Relaxed structures: P63/mmc Ti(10-10) on Cmcm SnSe(010)

4 cells of Ti(10-10) on 3 of SnSe(010), with [1-210] along [101]; the film is strained by +2.4% and −3.0% in the plane and −0.3% along its normal. The learned potential PET-MAD placed the film on the substrate, for up to three pairs of terminations. DFT then relaxed up to 6 Å on each side of the interface, with the rest of the substrate held and the rest of the film rigid, and the same atoms of each slab alone.

The interface (Se24Sn24Ti40), relaxed in r2SCAN+rVV10:
88
Lattice="4.2284 4.2553 0 -8.4568 4.2553 0 0 0 48" pbc="T T F"
Sn -7.536 4.089 7.347
Sn -3.308 4.089 7.347
Sn 0.921 4.089 7.347
Se -1.036 2.057 7.593
Se -5.265 6.312 7.593
Se -1.036 6.312 7.593
Se -7.384 4.179 10.048
Se -3.156 4.179 10.048
Se 1.073 4.179 10.048
Sn -1.209 1.94 10.296
Sn -5.438 6.195 10.296
Sn -1.209 6.195 10.296
Sn -3.171 2.128 13.284
Sn 1.057 2.128 13.284
Sn -3.171 6.383 13.284
Se -5.285 4.255 13.53
Se -1.057 4.255 13.53
Se 3.171 4.255 13.53
Se -3.171 2.128 15.99
Se 1.057 2.128 15.99
Se -3.171 6.383 15.99
Sn -5.285 4.255 16.236
Sn -1.057 4.255 16.236
Sn 3.171 4.255 16.236
Sn -7.4 4.255 19.153
Sn -3.171 4.255 19.153
Sn 1.057 4.255 19.153
Se -1.057 2.128 19.399
Se -5.285 6.383 19.399
Se -1.057 6.383 19.399
Se -7.4 4.255 21.859
Se -3.171 4.255 21.859
Se 1.057 4.255 21.859
Sn -1.057 2.128 22.105
Sn -5.285 6.383 22.105
Sn -1.057 6.383 22.105
Sn -3.173 5.828 24.831
Sn 0.733 1.948 24.875
Se -1.211 3.968 25.266
Se -5.313 4.158 25.33
Se 3.155 4.181 25.355
Sn 0.754 5.921 25.479
Se 1.135 2.058 27.803
Se -3.125 6.339 27.776
Sn 3.448 3.921 27.971
Sn -5.494 4.403 27.952
Sn 0.305 5.492 28.397
Se -2.003 3.22 28.802
Ti -0.326 1.629 29.958
Ti -3.576 4.914 29.962
Ti -1.693 6.886 30.038
Ti 1.673 3.505 30.056
Ti -0.859 4.353 30.839
Ti -3.025 2.179 30.97
Ti -6.254 5.242 30.986
Ti -4.183 7.45 30.988
Ti 0.524 2.575 32.544
Ti -2.621 5.747 32.549
Ti -4.725 3.633 32.585
Ti 2.664 4.725 32.582
Ti -2.077 3.122 33.43
Ti -7.354 4.173 33.414
Ti 0.048 5.258 33.418
Ti -5.263 6.322 33.392
Ti -0.497 1.522 35.139
Ti 1.617 3.649 35.139
Ti -3.669 4.713 35.139
Ti -1.554 6.841 35.139
Ti -3.139 2.054 35.927
Ti -1.025 4.181 35.927
Ti -6.311 5.245 35.927
Ti -4.197 7.373 35.927
Ti 0.549 2.582 37.661
Ti -4.736 3.645 37.661
Ti 2.663 4.709 37.661
Ti -2.622 5.773 37.661
Ti -2.09 3.116 38.416
Ti -7.375 4.18 38.416
Ti 0.024 5.244 38.416
Ti -5.261 6.308 38.416
Ti -0.515 1.504 40.062
Ti 1.599 3.631 40.062
Ti -3.686 4.695 40.062
Ti -1.572 6.823 40.062
Ti -3.157 2.043 40.829
Ti -1.043 4.17 40.829
Ti -6.328 5.234 40.829
Ti -4.214 7.362 40.829

The strained slab of P63/mmc Ti(10-10) alone (Ti40), relaxed in r2SCAN+rVV10:
40
Lattice="4.2284 4.2553 0 -8.4568 4.2553 0 0 0 24" pbc="T T F"
Ti -0.496 1.515 6.618
Ti 1.433 3.424 6.606
Ti -3.681 4.727 6.606
Ti -1.751 6.635 6.619
Ti -1.124 4.075 7.35
Ti -3.239 1.948 7.431
Ti -6.38 5.113 7.391
Ti -4.323 7.294 7.391
Ti 0.465 2.478 9.09
Ti -4.819 3.541 9.079
Ti 2.569 4.611 9.079
Ti -2.715 5.673 9.089
Ti -2.185 3.006 9.858
Ti -7.466 4.078 9.858
Ti -0.062 5.15 9.857
Ti -5.351 6.206 9.859
Ti -0.596 1.416 11.602
Ti 1.519 3.544 11.602
Ti -3.767 4.608 11.602
Ti -1.653 6.735 11.602
Ti -3.238 1.948 12.39
Ti -1.123 4.076 12.39
Ti -6.409 5.14 12.39
Ti -4.295 7.267 12.39
Ti 0.451 2.476 14.123
Ti -4.834 3.54 14.123
Ti 2.565 4.604 14.123
Ti -2.72 5.668 14.123
Ti -2.188 3.011 14.879
Ti -7.473 4.074 14.879
Ti -0.074 5.138 14.879
Ti -5.359 6.202 14.879
Ti -0.613 1.398 16.524
Ti 1.501 3.526 16.524
Ti -3.784 4.59 16.524
Ti -1.67 6.717 16.524
Ti -3.255 1.937 17.291
Ti -1.141 4.065 17.291
Ti -6.426 5.129 17.291
Ti -4.312 7.256 17.291
